Relaxed point defects in Nb2Cu (Fmmm)

Each is one defect in a periodic cell, named by the atoms that it adds and removes. Nearby atoms may have rearranged, and its site needn't be the most stable one. Unless it was free, the lattice is the bulk crystal's, which may come from another functional.

One interstitial H atom (Cu4HNb8), relaxed in r2SCAN with the lattice free:
13
Lattice="0 2.0695 6.4903 0.0001 -6.1776 6.4805 3.6148 -10.3011 6.4756" pbc="T T T"
Nb 1.799 -6.204 4.417
Cu 1.784 -4.141 6.449
Nb 1.883 -6.202 8.455
H 3.612 -10.332 9.008
Nb 3.612 -14.44 10.883
Nb 3.612 -10.323 10.949
Nb 1.81 -8.258 10.902
Cu 3.612 -12.382 12.915
Cu 3.612 -8.253 12.925
Cu 1.825 -6.195 12.934
Nb 3.612 -10.305 14.945
Nb 1.725 -8.256 14.94
Nb 3.612 -14.455 14.958
